Relaxed structures from a DFT study of the reaction N-SiH2(NEt2)* + H → N-SiH2* + HNEt2 (ligand's removal by a hydrogen atom; following N-H* + SiH2(NEt2)2 → N-SiH2(NEt2)* + HNEt2; the grafted Si is bonded to one NH of the surface) on β-Si3N4(0001) with 6.0 NH2 and 6.0 NH per nm²

They can include metastable forms and reference structures, such as a clean host or a free molecule. Learned potentials proposed many of the starting structures, and made any amorphous part.

A slab (H46N69Si46, net moment 1 μB), relaxed in r2SCAN+rVV10 with the first 60 atoms held:
161
Lattice="13.1581 0 0 -6.5791 11.3953 0 0 0 25" pbc="T T F"
H 10.907 0.976 6
H 6.859 1.361 6
H 1.971 1.461 6
H 4.328 4.775 6
H 0.28 5.159 6
H 8.55 5.26 6
H -2.251 8.573 6
H 6.859 8.958 6
H 1.971 9.058 6
H 4.546 1.866 6.36
H -0.657 2.727 6.36
H 9.269 3.005 6.359
H -2.033 5.664 6.36
H 5.922 6.525 6.36
H 2.689 6.803 6.359
H 4.546 9.463 6.36
H -0.657 10.323 6.36
H -3.89 10.602 6.359
N 8.772 0 7.197
Si 10.487 0.212 7.197
Si 7.731 1.379 7.197
Si 1.52 2.207 7.197
N -0.203 2.392 7.197
N 4.609 2.426 7.197
N 8.752 2.779 7.197
N 2.193 3.798 7.197
Si 3.908 4.011 7.197
Si 1.152 5.177 7.197
Si 8.099 6.006 7.197
N -1.97 6.225 7.197
N 6.376 6.191 7.197
N 2.173 6.577 7.197
N -4.386 7.597 7.197
Si -2.672 7.809 7.197
Si 7.731 8.975 7.197
Si 1.52 9.804 7.197
N -0.203 9.989 7.197
N 4.609 10.023 7.197
N -4.406 10.375 7.197
N 4.386 0 8.649
N 10.985 1.02 8.649
N 1.97 1.372 8.649
N 6.783 1.406 8.649
Si 5.059 1.591 8.649
Si -1.152 2.42 8.649
Si 9.251 3.586 8.649
N -2.193 3.799 8.649
N 4.406 4.818 8.649
N 0.203 5.205 8.649
N 8.549 5.171 8.649
Si -1.52 5.389 8.649
Si 5.427 6.218 8.649
Si 2.672 7.384 8.649
N 4.386 7.597 8.649
N -2.173 8.617 8.649
N 1.97 8.969 8.649
N 6.782 9.003 8.649
Si 5.059 9.188 8.649
Si -1.152 10.017 8.649
Si -3.908 11.183 8.649
Si 10.49 0.202 10.102
Si 7.741 1.392 10.103
Si 1.511 2.206 10.098
N -0.212 2.401 10.09
N 4.621 2.416 10.098
N 8.764 2.792 10.094
N 2.192 3.802 10.118
Si 3.913 3.997 10.097
Si 1.156 5.183 10.096
Si 8.088 6.012 10.101
N -1.957 6.216 10.094
N 6.357 6.194 10.096
N 2.178 6.593 10.124
N -4.382 7.599 10.119
Si -2.662 7.803 10.106
Si 7.74 8.985 10.101
Si 1.499 9.808 10.095
N -0.219 9.987 10.095
N 4.609 10.005 10.096
N -4.395 10.384 10.09
N 2.191 11.391 10.124
N 10.985 1.018 11.541
N 1.978 1.374 11.536
Si -1.161 2.411 11.544
N 8.536 5.184 11.549
N 6.79 8.999 11.547
N 6.804 1.429 11.555
Si 5.088 1.582 11.559
Si 9.246 3.611 11.554
N -2.19 3.803 11.647
N 4.386 4.819 11.55
N 0.208 5.222 11.551
Si -1.525 5.395 11.563
Si 5.421 6.209 11.559
Si 2.664 7.431 11.564
N -2.156 8.6 11.56
N 1.937 8.977 11.564
Si 5.08 9.194 11.561
Si -1.153 10.005 11.567
Si -3.904 11.19 11.552
N -2.185 11.394 11.649
N 4.372 7.596 11.683
N -0.131 2.388 12.902
N 4.611 2.455 12.949
N 8.738 2.77 12.943
N 6.419 6.206 12.94
N -0.129 10.039 12.939
N 4.586 10.088 12.922
N -4.428 10.331 12.926
Si 10.504 0.265 13.027
Si 7.721 1.407 13.033
Si 1.557 2.161 13.016
Si 3.925 4.003 13.006
Si 1.085 5.013 13.005
Si 8.118 6.005 13.024
N -2.015 6.258 12.954
Si -2.69 7.84 13.031
Si 7.715 8.961 13.022
Si 1.572 9.893 13.002
N 8.796 0.063 13.145
N 2.221 3.764 13.122
N 2.131 6.533 13.083
N 8.765 7.597 13.15
H 3.036 6.198 13.515
H -2.493 5.632 13.608
H 6.089 6.89 13.623
H -3.696 10.307 13.636
H -0.482 10.704 13.629
H 4.234 1.828 13.66
H -0.583 2.793 13.713
H 9.459 2.782 13.661
H 4.319 9.468 13.68
N 10.939 1.134 14.447
N 6.753 1.282 14.448
N 2.12 1.387 14.435
N 4.242 5.008 14.374
N 8.7 5.206 14.434
H 0.033 7.503 14.433
N -2.31 8.783 14.416
N 6.723 8.869 14.429
N 2.145 8.989 14.351
N 0.2 5.005 14.454
H 5.199 5.269 14.569
H -0.685 5.461 14.595
Si 1.488 7.436 14.551
H -1.351 9.021 14.615
H 1.797 0.457 14.659
H 6.125 2.033 14.692
H 8.349 4.286 14.658
H 6.158 9.669 14.681
H 11.9 1.126 14.761
H 10.329 0.981 15.242
H 0.481 4.405 15.216
H 3.773 4.726 15.229
H 2.49 9.502 15.154
H 7.244 0.953 15.271
H 2.174 1.957 15.271
H 8.719 5.784 15.266
H -2.806 8.539 15.263
H 7.194 8.515 15.252
H 2.021 6.782 15.758

A slab (H46N69Si46, net moment 1 μB), relaxed in r2SCAN+rVV10 with the first 60 atoms held:
161
Lattice="13.1581 0 0 -6.5791 11.3953 0 0 0 27.5" pbc="T T F"
H 10.907 0.976 6
H 6.859 1.361 6
H 1.971 1.461 6
H 4.328 4.775 6
H 0.28 5.159 6
H 8.55 5.26 6
H -2.251 8.573 6
H 6.859 8.958 6
H 1.971 9.058 6
H 4.546 1.866 6.36
H -0.657 2.727 6.36
H 9.269 3.005 6.359
H -2.033 5.664 6.36
H 5.922 6.525 6.36
H 2.689 6.803 6.359
H 4.546 9.463 6.36
H -0.657 10.323 6.36
H -3.89 10.602 6.359
N 8.772 0 7.197
Si 10.487 0.212 7.197
Si 7.731 1.379 7.197
Si 1.52 2.207 7.197
N -0.203 2.392 7.197
N 4.609 2.426 7.197
N 8.752 2.779 7.197
N 2.193 3.798 7.197
Si 3.908 4.011 7.197
Si 1.152 5.177 7.197
Si 8.099 6.006 7.197
N -1.97 6.225 7.197
N 6.376 6.191 7.197
N 2.173 6.577 7.197
N -4.386 7.597 7.197
Si -2.672 7.809 7.197
Si 7.731 8.975 7.197
Si 1.52 9.804 7.197
N -0.203 9.989 7.197
N 4.609 10.023 7.197
N -4.406 10.375 7.197
N 4.386 0 8.649
N 10.985 1.02 8.649
N 1.97 1.372 8.649
N 6.783 1.406 8.649
Si 5.059 1.591 8.649
Si -1.152 2.42 8.649
Si 9.251 3.586 8.649
N -2.193 3.799 8.649
N 4.406 4.818 8.649
N 0.203 5.205 8.649
N 8.549 5.171 8.649
Si -1.52 5.389 8.649
Si 5.427 6.218 8.649
Si 2.672 7.384 8.649
N 4.386 7.597 8.649
N -2.173 8.617 8.649
N 1.97 8.969 8.649
N 6.782 9.003 8.649
Si 5.059 9.188 8.649
Si -1.152 10.017 8.649
Si -3.908 11.183 8.649
Si 10.49 0.202 10.102
Si 7.741 1.392 10.103
Si 1.511 2.206 10.098
N -0.212 2.401 10.09
N 4.621 2.416 10.098
N 8.764 2.792 10.094
N 2.192 3.802 10.118
Si 3.913 3.997 10.097
Si 1.156 5.183 10.096
Si 8.088 6.012 10.101
N -1.957 6.216 10.094
N 6.357 6.194 10.096
N 2.178 6.593 10.124
N -4.382 7.599 10.119
Si -2.662 7.803 10.106
Si 7.74 8.985 10.101
Si 1.499 9.808 10.095
N -0.219 9.987 10.095
N 4.609 10.005 10.096
N -4.395 10.384 10.09
N 2.191 11.391 10.124
N 10.985 1.018 11.541
N 1.978 1.374 11.536
Si -1.161 2.411 11.544
N 8.536 5.184 11.549
N 6.79 8.999 11.547
N 6.804 1.429 11.555
Si 5.088 1.582 11.559
Si 9.246 3.611 11.554
N -2.19 3.803 11.647
N 4.386 4.819 11.55
N 0.208 5.222 11.551
Si -1.525 5.395 11.563
Si 5.421 6.209 11.559
Si 2.664 7.431 11.564
N -2.156 8.6 11.56
N 1.937 8.977 11.564
Si 5.08 9.194 11.561
Si -1.153 10.005 11.567
Si -3.904 11.19 11.552
N -2.185 11.394 11.649
N 4.372 7.596 11.683
N -0.131 2.388 12.902
N 4.611 2.455 12.949
N 8.738 2.77 12.943
N 6.419 6.206 12.94
N -0.129 10.039 12.939
N 4.586 10.088 12.922
N -4.428 10.331 12.926
Si 10.504 0.265 13.027
Si 7.721 1.407 13.033
Si 1.557 2.161 13.016
Si 3.925 4.003 13.007
Si 1.085 5.013 13.005
Si 8.118 6.005 13.024
N -2.015 6.258 12.954
Si -2.69 7.84 13.031
Si 7.715 8.961 13.022
Si 1.572 9.893 13.002
N 8.796 0.063 13.145
N 2.221 3.764 13.122
N 2.131 6.533 13.083
N 8.765 7.597 13.15
H 3.036 6.198 13.515
H -2.493 5.632 13.608
H 6.089 6.89 13.623
H -3.696 10.307 13.636
H -0.482 10.704 13.629
H 4.234 1.828 13.66
H -0.583 2.792 13.713
H 9.459 2.782 13.661
H 4.319 9.468 13.68
N 10.939 1.134 14.447
N 6.753 1.282 14.448
N 2.12 1.387 14.435
N 4.242 5.008 14.374
N 8.7 5.206 14.434
H 0.033 7.503 14.433
N -2.31 8.783 14.416
N 6.723 8.869 14.429
N 2.145 8.989 14.351
N 0.2 5.005 14.454
H 5.199 5.269 14.569
H -0.685 5.461 14.595
Si 1.488 7.436 14.551
H -1.351 9.021 14.615
H 1.797 0.457 14.659
H 6.125 2.033 14.692
H 8.349 4.286 14.658
H 6.158 9.669 14.681
H 11.9 1.126 14.761
H 10.329 0.981 15.242
H 0.481 4.405 15.216
H 3.773 4.726 15.229
H 2.49 9.502 15.154
H 7.244 0.953 15.271
H 2.174 1.957 15.27
H 8.719 5.784 15.266
H -2.806 8.539 15.263
H 7.194 8.515 15.252
H 2.021 6.782 15.758

A slab (H46N69Si46, net moment 1 μB), relaxed in r2SCAN+rVV10 with the first 60 atoms held:
161
Lattice="13.1581 0 0 -6.5791 11.3953 0 0 0 27.5" pbc="T T F"
H 10.907 0.976 6
H 6.859 1.361 6
H 1.971 1.461 6
H 4.328 4.775 6
H 0.28 5.159 6
H 8.55 5.26 6
H -2.251 8.573 6
H 6.859 8.958 6
H 1.971 9.058 6
H 4.546 1.866 6.36
H -0.657 2.727 6.36
H 9.268 3.005 6.359
H -2.033 5.664 6.36
H 5.922 6.525 6.36
H 2.69 6.803 6.359
H 4.546 9.463 6.36
H -0.657 10.323 6.36
H -3.89 10.602 6.359
N 8.772 0 7.197
Si 10.487 0.212 7.197
Si 7.731 1.378 7.197
Si 1.52 2.207 7.197
N -0.203 2.392 7.197
N 4.609 2.426 7.197
N 8.752 2.779 7.197
N 2.193 3.798 7.197
Si 3.908 4.011 7.197
Si 1.152 5.177 7.197
Si 8.099 6.006 7.197
N -1.97 6.225 7.197
N 6.376 6.19 7.197
N 2.173 6.577 7.197
N -4.386 7.597 7.197
Si -2.672 7.809 7.197
Si 7.731 8.975 7.197
Si 1.52 9.804 7.197
N -0.203 9.989 7.197
N 4.609 10.023 7.197
N -4.406 10.375 7.197
N 4.386 0 8.649
N 10.985 1.02 8.649
N 1.97 1.372 8.649
N 6.782 1.406 8.649
Si 5.059 1.591 8.649
Si -1.152 2.42 8.649
Si 9.251 3.586 8.649
N -2.193 3.798 8.649
N 4.406 4.818 8.649
N 0.203 5.205 8.649
N 8.549 5.171 8.649
Si -1.52 5.39 8.649
Si 5.427 6.218 8.649
Si 2.672 7.384 8.649
N 4.386 7.597 8.649
N -2.173 8.617 8.649
N 1.97 8.969 8.649
N 6.782 9.003 8.649
Si 5.059 9.188 8.649
Si -1.152 10.017 8.649
Si -3.908 11.183 8.649
N 8.772 -0.001 10.134
Si 10.493 0.201 10.102
Si 7.738 1.391 10.104
Si 1.506 2.208 10.102
N -0.219 2.392 10.095
N 4.619 2.414 10.096
N 8.76 2.792 10.095
N 2.193 3.799 10.131
Si 3.914 3.998 10.102
Si 1.158 5.188 10.102
Si 8.086 6.006 10.102
N -1.962 6.212 10.095
N 6.36 6.191 10.095
N 2.181 6.59 10.095
N -4.386 7.597 10.131
Si -2.665 7.798 10.102
Si 7.738 8.987 10.102
Si 1.505 9.805 10.1
N -0.219 9.988 10.094
N 4.616 10.009 10.096
N -4.399 10.39 10.095
N 4.385 0.002 11.647
N 10.99 1.002 11.556
N 1.953 1.378 11.556
N 6.797 1.418 11.559
Si 5.078 1.587 11.557
Si -1.163 2.409 11.556
Si 9.245 3.602 11.558
N -2.194 3.799 11.65
N 4.41 4.802 11.556
N 0.216 5.222 11.557
N 8.531 5.176 11.557
Si -1.505 5.386 11.557
Si 5.418 6.206 11.557
Si 2.67 7.399 11.554
N -2.169 8.6 11.556
N 1.95 8.971 11.556
N 6.795 9.017 11.557
Si 5.077 9.185 11.556
Si -1.167 10.007 11.553
Si -3.913 11.2 11.556
N 4.387 7.597 11.653
N -0.154 2.425 12.934
N 4.569 2.454 12.939
N 8.751 2.725 12.939
N 6.424 6.219 12.938
N -2.016 6.253 12.938
N 2.186 6.516 12.941
N -0.16 10.024 12.931
N 4.56 10.054 12.937
N -4.406 10.324 12.938
Si 10.478 0.235 13.025
Si 7.72 1.365 13.028
Si 1.54 2.208 13.02
Si 3.901 4.023 13.019
Si 1.144 5.156 13.019
Si 8.119 6.008 13.021
Si -2.681 7.826 13.022
Si 7.724 8.961 13.021
Si 1.53 9.818 13.008
N 8.774 -0.001 13.197
N 2.196 3.798 13.182
N -4.386 7.599 13.185
H 4.165 1.821 13.629
H 9.506 2.684 13.624
H -0.496 3.098 13.619
H -2.431 5.621 13.622
H 2.968 6.423 13.591
H 6.08 6.891 13.623
H 4.216 9.417 13.649
H -3.651 10.283 13.622
H -0.507 10.69 13.62
H 1.761 7.929 14.304
N 10.92 1.152 14.418
N 6.727 1.284 14.434
N 2.098 1.379 14.428
N 4.334 4.934 14.423
N 0.147 5.097 14.427
N 8.68 5.177 14.428
N -2.241 8.729 14.427
N 1.981 8.92 14.421
N 6.724 8.896 14.432
H 11.899 1.361 14.545
H 1.786 0.429 14.568
H 6.069 2.029 14.608
H 8.37 4.227 14.57
H 5.313 5.135 14.566
H -0.523 5.839 14.563
H -1.263 8.932 14.576
H 6.097 9.67 14.596
H 10.493 0.833 15.276
H 7.188 0.977 15.279
H 2.045 1.916 15.282
H 3.889 4.631 15.277
H 0.637 4.879 15.283
H 8.637 5.714 15.283
H -2.688 8.426 15.281
H 7.221 8.649 15.277
Si 2.206 9.461 16.028
H 3.382 10.38 16.131
H 2.473 8.27 16.889
